Relaxed structures: Fm-3m LaS(100) on Cmcm La3TaO7(001)

8 cells of LaS(100) on 3 of La3TaO7(001), with [010] along [100]; the film is strained by −3.7% and −4.8% in the plane and +1.2% along its normal. The learned potential PET-MAD placed the film on the substrate, for up to three pairs of terminations. DFT then relaxed up to 6 Å on each side of the interface, with the rest of the substrate held and the rest of the film rigid, and the same atoms of each slab alone.

The interface (77 La, 105 O, 32 S and 15 Ta atoms), relaxed in r2SCAN+rVV10:
229
Lattice="9.2628 6.2433 0 -10.9436 6.2433 0 0 0 43.2" pbc="T T F"
O 1.303 1.067 6.947
O -1.793 2.657 6.915
O -5.681 5.439 6.949
O 1.054 5.439 6.949
O 7.79 5.439 6.949
O -2.905 7.31 6.947
O 3.83 7.31 6.947
O -6.001 8.901 6.915
O 0.734 8.901 6.915
La 0.658 3.206 6.998
La -7.425 6.832 6.99
La -0.689 6.832 6.99
La 6.046 6.832 6.99
La -3.55 9.449 6.998
La 3.185 9.449 6.998
O -4.064 3.551 8.481
O 2.672 3.551 8.481
O -8.499 5.099 8.478
O -1.763 5.099 8.478
O 4.972 5.099 8.478
O -1.536 9.795 8.481
Ta -2.127 3.154 8.747
Ta 4.609 3.154 8.747
La -4.1 6.086 8.683
La 2.635 6.086 8.683
Ta 0.4 9.398 8.747
La -1.573 12.329 8.683
O -0.189 2.858 9.119
O -6.795 7.493 9.114
O -0.059 7.493 9.114
O 6.676 7.493 9.114
O -4.397 9.102 9.119
O 2.339 9.102 9.119
La -5.027 2.925 10.73
La 1.709 2.925 10.73
O -2.401 3.562 10.721
O 4.334 3.562 10.721
O -5.278 5.261 10.685
O 1.458 5.261 10.685
La -7.561 5.756 10.732
La -0.825 5.756 10.732
La 5.91 5.756 10.732
O -9.629 6.866 10.689
O -2.894 6.866 10.689
O 3.842 6.866 10.689
La -2.499 9.168 10.73
O 0.126 9.805 10.721
O -2.751 11.504 10.685
O -0.17 2.741 12.368
O -6.685 7.429 12.368
O 0.051 7.429 12.368
O 6.786 7.429 12.368
O -4.378 8.984 12.368
O 2.358 8.984 12.368
La 0 0 12.635
Ta -2.104 3.122 12.635
Ta 4.631 3.122 12.635
La -4.208 6.243 12.635
La 2.527 6.243 12.635
Ta 0.423 9.365 12.635
O -4.039 3.503 12.902
O 2.697 3.503 12.902
O -8.467 5.058 12.902
O -1.731 5.058 12.902
O 5.004 5.058 12.902
O -1.511 9.746 12.902
O 1.095 0.97 14.572
O -1.831 2.717 14.572
La 0.839 3.288 14.572
O -5.518 5.592 14.572
O 1.217 5.592 14.572
O 7.953 5.592 14.572
La -7.571 6.699 14.572
La -0.835 6.699 14.572
La 5.9 6.7 14.572
O -3.113 7.213 14.572
O 3.622 7.213 14.572
O -6.039 8.96 14.572
O 0.696 8.96 14.572
La -3.369 9.531 14.572
La 3.366 9.531 14.572
O -4.039 3.503 16.243
O 2.697 3.503 16.243
O -8.467 5.058 16.243
O -1.731 5.058 16.243
O 5.004 5.058 16.243
O -1.511 9.746 16.243
La 0 0 16.51
Ta -2.104 3.122 16.51
Ta 4.631 3.122 16.51
La -4.208 6.243 16.51
La 2.527 6.243 16.51
Ta 0.423 9.365 16.51
O -0.17 2.741 16.776
O -6.685 7.429 16.776
O 0.051 7.429 16.776
O 6.786 7.429 16.776
O -4.378 8.984 16.776
O 2.358 8.984 16.776
La -5.047 2.955 18.447
La 1.688 2.955 18.447
O -2.377 3.527 18.447
O 4.358 3.527 18.447
O -5.303 5.273 18.447
O 1.432 5.273 18.447
La -7.581 5.787 18.447
La -0.846 5.787 18.447
La 5.89 5.787 18.447
O -9.633 6.894 18.447
O -2.898 6.894 18.447
O 3.837 6.894 18.447
La -2.52 9.199 18.447
O 0.15 9.77 18.447
O -2.776 11.517 18.447
O -0.16 2.808 20.088
O -6.622 7.449 20.122
O 0.024 7.42 20.087
O 6.773 7.437 20.127
O 2.377 8.932 20.116
O -4.387 9.123 20.148
La -0.021 0.021 20.343
La -4.198 6.193 20.346
Ta -2.074 3.141 20.406
Ta 4.625 3.168 20.374
La 2.466 6.326 20.366
Ta 0.415 9.355 20.415
O -1.767 5.08 20.645
O 4.908 5.112 20.649
O 2.689 3.444 20.703
O -4.026 3.533 20.669
O -8.394 5.033 20.69
O -1.497 9.758 20.664
O 1.108 0.996 22.206
La -7.563 6.805 22.242
O -3.245 7.253 22.217
O -1.633 2.663 22.316
O 1.165 5.67 22.338
O 8.013 5.657 22.289
La 5.882 6.642 22.295
La -0.92 6.818 22.332
O 0.748 8.849 22.289
La 3.337 9.529 22.333
La 0.844 3.361 22.396
O -5.563 5.607 22.391
O 3.587 7.191 22.428
O -6.08 9.025 22.376
La -3.434 9.604 22.394
O -1.58 9.077 23.627
O -2.086 5.012 23.707
Ta -2.669 3.176 23.996
O 5.827 4.788 24.026
La -0.077 0.373 24.1
La -4.103 6.224 24.084
La 2.263 6.513 24.221
Ta 4.583 3.238 24.266
O -7.619 7.922 24.3
Ta 0.19 9.437 24.264
O -4.415 3.788 24.427
O 2.937 4.263 24.398
O 2.17 9.256 24.502
O 0.369 2.562 24.57
O 0.129 7.315 24.577
O 6.801 7.549 24.551
O -0.096 11.216 24.809
O -4.884 8.351 24.868
La 2.027 2.527 26.194
La 6.487 5.695 26.279
La -5.745 3.789 26.446
La -0.956 7.307 26.637
La -1.685 3.208 27.104
S 4.395 3.967 27.065
S -3.356 5.589 27.109
S -0.226 0.778 27.203
S 0.563 4.87 27.191
S -7.219 6.288 27.229
La -4.962 7.943 27.274
S -2.74 9.616 27.255
La -0.272 10.96 27.262
S 5.22 7.968 27.371
S 1.343 8.631 27.497
La 2.92 6.319 27.58
S -1.045 7.138 30.023
S 2.116 2.445 30.065
S -1.752 3.243 30.128
S -5.662 4.013 30.072
S 6.752 5.575 30.113
La -0.195 0.885 30.234
La 4.44 4.001 30.183
La 0.565 4.807 30.197
La -3.35 5.57 30.185
La -7.24 6.348 30.232
S -4.924 7.903 30.205
La 5.185 7.92 30.248
La -2.628 9.483 30.234
S -0.301 11.029 30.215
S 2.885 6.352 30.349
La 1.288 8.684 30.305
S -0.193 0.894 33.164
La 2.123 2.453 33.168
La -1.771 3.234 33.168
La -5.665 4.014 33.168
S 4.438 4.015 33.164
S 0.545 4.796 33.164
S -3.349 5.576 33.164
La 6.754 5.575 33.168
S -7.243 6.356 33.164
La 2.86 6.356 33.168
La -1.033 7.136 33.168
La -4.927 7.916 33.168
S 5.176 7.917 33.164
S 1.282 8.698 33.164
S -2.611 9.478 33.164
La -0.296 11.038 33.168
La -0.192 0.896 36.01
La 4.44 4.017 36.01
La 0.546 4.798 36.01
La -3.348 5.578 36.01
La -7.241 6.358 36.01
La 5.177 7.919 36.01
La 1.284 8.7 36.01
La -2.61 9.48 36.01
S 2.125 2.457 36.297
S -1.769 3.237 36.297
S -5.663 4.017 36.297
S 6.756 5.578 36.297
S 2.862 6.359 36.297
S -1.031 7.139 36.297
S -4.925 7.92 36.297
S -0.294 11.041 36.297

The strained slab of Fm-3m LaS(100) alone (32 La and 32 S atoms), relaxed in r2SCAN+rVV10:
64
Lattice="9.2628 6.2433 0 -10.9436 6.2433 0 0 0 22.4" pbc="T T F"
S -0.191 0.834 6.593
S 4.441 3.956 6.593
S 0.547 4.736 6.593
S -3.347 5.516 6.593
S -7.24 6.297 6.593
S 5.179 7.858 6.593
S 1.285 8.638 6.593
S -2.609 9.418 6.593
La 2.125 2.395 6.889
La -1.769 3.175 6.889
La -5.662 3.955 6.889
La 6.757 5.516 6.889
La 2.863 6.297 6.889
La -1.031 7.077 6.889
La -4.925 7.857 6.889
La -0.293 10.979 6.889
La -0.191 0.833 9.665
S 2.125 2.393 9.745
S -1.769 3.174 9.745
S -5.662 3.954 9.745
La 4.441 3.954 9.666
La 0.547 4.735 9.666
La -3.347 5.515 9.666
S 6.756 5.515 9.745
La -7.24 6.295 9.666
S 2.863 6.295 9.745
S -1.031 7.076 9.745
S -4.925 7.856 9.745
La 5.178 7.856 9.666
La 1.285 8.637 9.666
La -2.609 9.417 9.666
S -0.293 10.978 9.745
S -0.19 0.832 12.669
La 2.126 2.392 12.672
La -1.768 3.172 12.672
La -5.662 3.952 12.672
S 4.441 3.953 12.669
S 0.547 4.734 12.669
S -3.346 5.514 12.669
La 6.757 5.513 12.672
S -7.24 6.295 12.669
La 2.863 6.294 12.672
La -1.03 7.074 12.672
La -4.924 7.854 12.672
S 5.179 7.855 12.669
S 1.285 8.636 12.669
S -2.609 9.416 12.669
La -0.293 10.976 12.672
La -0.189 0.834 15.515
La 4.443 3.955 15.515
La 0.549 4.736 15.515
La -3.345 5.516 15.515
La -7.239 6.297 15.515
La 5.18 7.858 15.515
La 1.286 8.638 15.515
La -2.607 9.418 15.515
S 2.128 2.395 15.802
S -1.766 3.175 15.802
S -5.66 3.955 15.802
S 6.759 5.516 15.802
S 2.865 6.297 15.802
S -1.029 7.077 15.802
S -4.922 7.858 15.802
S -0.291 10.979 15.802

The interface (77 La, 105 O, 32 S and 15 Ta atoms), relaxed in r2SCAN+rVV10:
229
Lattice="9.2628 6.2433 0 -10.9436 6.2433 0 0 0 43.2" pbc="T T F"
O -0.269 2.835 6.879
O -6.738 7.553 6.869
O -0.003 7.553 6.869
O 6.733 7.554 6.869
O -4.477 9.078 6.879
O 2.258 9.078 6.879
La -4.09 6.072 7.171
La 2.646 6.072 7.171
La -1.562 12.315 7.171
Ta -2.101 3.112 7.281
O -4.041 3.694 7.296
O 2.695 3.694 7.296
O -8.64 5.125 7.303
O -1.904 5.125 7.303
O 4.831 5.125 7.303
Ta -6.31 9.355 7.281
Ta 0.426 9.355 7.281
O -1.514 9.938 7.296
La 0.971 3.225 8.893
La -7.559 6.555 8.892
La -0.823 6.555 8.892
La 5.912 6.555 8.892
La -3.237 9.468 8.893
La 3.499 9.468 8.893
O 1.088 0.894 8.969
O -5.438 5.574 8.963
O 1.298 5.574 8.963
O 8.033 5.574 8.963
O -3.12 7.137 8.969
O 3.616 7.137 8.969
O -1.851 2.718 9.089
O -6.059 8.962 9.089
O 0.676 8.962 9.089
O -4.023 3.517 10.734
O 2.713 3.517 10.734
O -8.479 5.045 10.729
O -1.743 5.045 10.729
O 4.992 5.045 10.729
O -1.495 9.76 10.734
Ta -2.082 3.091 11.033
La -4.183 6.205 10.98
La 2.553 6.205 10.98
Ta -6.29 9.334 11.033
Ta 0.445 9.334 11.033
La -1.655 12.448 10.98
O -0.157 2.725 11.232
O -6.676 7.412 11.237
O 0.06 7.412 11.237
O 6.795 7.412 11.237
O -4.366 8.969 11.232
O 2.37 8.969 11.232
La -5.047 2.955 12.919
La 1.688 2.955 12.919
O -2.377 3.527 12.919
O 4.358 3.527 12.919
O -5.303 5.273 12.919
O 1.432 5.273 12.919
La -7.581 5.787 12.919
La -0.846 5.787 12.919
La 5.89 5.787 12.919
O -9.633 6.894 12.919
O -2.898 6.894 12.919
O 3.837 6.894 12.919
La -2.52 9.199 12.919
O 0.15 9.77 12.919
O -2.776 11.517 12.919
O -0.17 2.741 14.59
O -6.685 7.429 14.59
O 0.051 7.429 14.59
O 6.786 7.429 14.59
O -4.378 8.984 14.59
O 2.358 8.984 14.59
La 0 0 14.857
Ta -2.104 3.122 14.857
Ta 4.631 3.122 14.857
La -4.208 6.243 14.857
La 2.527 6.243 14.857
Ta 0.423 9.365 14.857
O -4.039 3.503 15.123
O 2.697 3.503 15.123
O -8.467 5.058 15.123
O -1.731 5.058 15.123
O 5.004 5.058 15.123
O -1.511 9.746 15.123
O 1.095 0.97 16.794
O -1.831 2.717 16.794
La 0.839 3.288 16.794
O -5.518 5.592 16.794
O 1.217 5.592 16.794
O 7.953 5.592 16.794
La -7.571 6.699 16.794
La -0.835 6.699 16.794
La 5.9 6.7 16.794
O -3.113 7.213 16.794
O 3.622 7.213 16.794
O -6.039 8.96 16.794
O 0.696 8.96 16.794
La -3.369 9.531 16.794
La 3.366 9.531 16.794
O -4.039 3.503 18.465
O 2.697 3.503 18.465
O -8.467 5.058 18.465
O -1.731 5.058 18.465
O 5.004 5.058 18.465
O -1.511 9.746 18.465
La 0 0 18.731
Ta -2.104 3.122 18.731
Ta 4.631 3.122 18.731
La -4.208 6.243 18.731
La 2.527 6.243 18.731
Ta 0.423 9.365 18.731
O -0.17 2.741 18.998
O -6.685 7.429 18.998
O 0.051 7.429 18.998
O 6.786 7.429 18.998
O -4.378 8.984 18.998
O 2.358 8.984 18.998
La -5.014 2.983 20.616
O 1.457 5.231 20.617
O -5.288 5.343 20.62
La -0.785 5.727 20.619
O -9.715 6.866 20.597
O 3.851 6.907 20.647
La -2.504 9.157 20.635
La 1.768 2.901 20.65
O -2.354 3.537 20.676
O 4.362 3.602 20.671
La -7.597 5.741 20.698
La 5.867 5.748 20.668
O -2.803 6.859 20.678
O 0.053 9.788 20.653
O -2.806 11.469 20.807
O -7.475 7.703 22.145
O 2.335 9.423 22.109
O -4.603 8.616 22.232
O -0.182 2.679 22.321
O 0.354 7.434 22.276
O 6.817 7.424 22.339
La -0.062 0.184 22.592
La -4.106 6.161 22.612
La 2.519 6.323 22.572
Ta 0.462 9.458 22.63
Ta -2.135 3.123 22.689
Ta 4.478 3.061 22.663
O -3.988 3.731 22.744
O -8.931 5.173 22.841
O 2.669 3.903 22.918
O -1.433 4.988 23.006
O -1.522 9.168 23.003
O 5.383 4.796 23.057
O -6.007 5.512 23.706
O 4.109 7.471 23.746
La -5.809 3.318 24.306
La 0.692 3.658 24.288
La -0.75 7.083 24.314
La -3.718 9.357 24.277
La -7.802 6.702 24.375
O -6.235 8.592 24.442
O 1.039 9.179 24.446
La 6.095 6.672 24.472
O -2.205 2.668 24.561
O -2.814 11.486 24.593
O 1.017 1.47 24.748
O 1.212 5.896 24.781
O -3.033 7.154 24.754
La -1.86 10.925 26.814
S 3.722 7.681 27.05
S 2.847 3.682 27.115
S -0.914 4.537 27.072
S -5.044 5.174 27.05
S -8.696 6.015 27.233
La 1.4 6.105 27.164
La -2.776 6.796 27.187
S -0.445 8.365 27.183
La 0.598 2.024 27.297
La -3.21 3.005 27.284
S 7.43 6.836 27.346
S -4.115 9.289 27.255
La -6.413 7.697 27.427
La 1.915 9.851 27.439
La 5.108 5.251 27.572
La -4.929 5.266 30.131
S -1.868 10.741 30.085
S 0.565 2.158 30.234
S -3.328 2.944 30.209
La 2.888 3.715 30.178
La -1.015 4.499 30.161
La -8.8 6.047 30.21
S 1.296 6.054 30.192
S -2.604 6.825 30.197
La 3.618 7.629 30.151
La -0.297 8.389 30.201
La -4.187 9.168 30.217
S 5.202 5.286 30.343
La 7.506 6.846 30.277
S -6.501 7.604 30.289
S 2.022 9.947 30.278
La 0.559 2.153 33.184
La -3.334 2.933 33.184
S 2.875 3.714 33.18
S -1.019 4.495 33.18
S -4.912 5.275 33.18
La 5.191 5.274 33.184
S -8.806 6.056 33.18
La 1.297 6.055 33.184
La -2.597 6.835 33.184
S 7.506 6.836 33.18
La -6.49 7.615 33.184
S 3.613 7.616 33.18
S -0.281 8.397 33.18
S -4.175 9.177 33.18
La 2.035 9.957 33.184
La -1.859 10.737 33.184
La 2.876 3.717 36.026
La -1.017 4.497 36.026
La -4.911 5.277 36.026
La -8.805 6.058 36.026
La 7.508 6.838 36.026
La 3.614 7.619 36.026
La -0.28 8.399 36.026
La -4.173 9.179 36.026
S 0.561 2.156 36.314
S -3.332 2.936 36.314
S 5.193 5.278 36.314
S 1.299 6.058 36.314
S -2.595 6.838 36.314
S -6.489 7.619 36.314
S 2.037 9.96 36.314
S -1.857 10.74 36.314
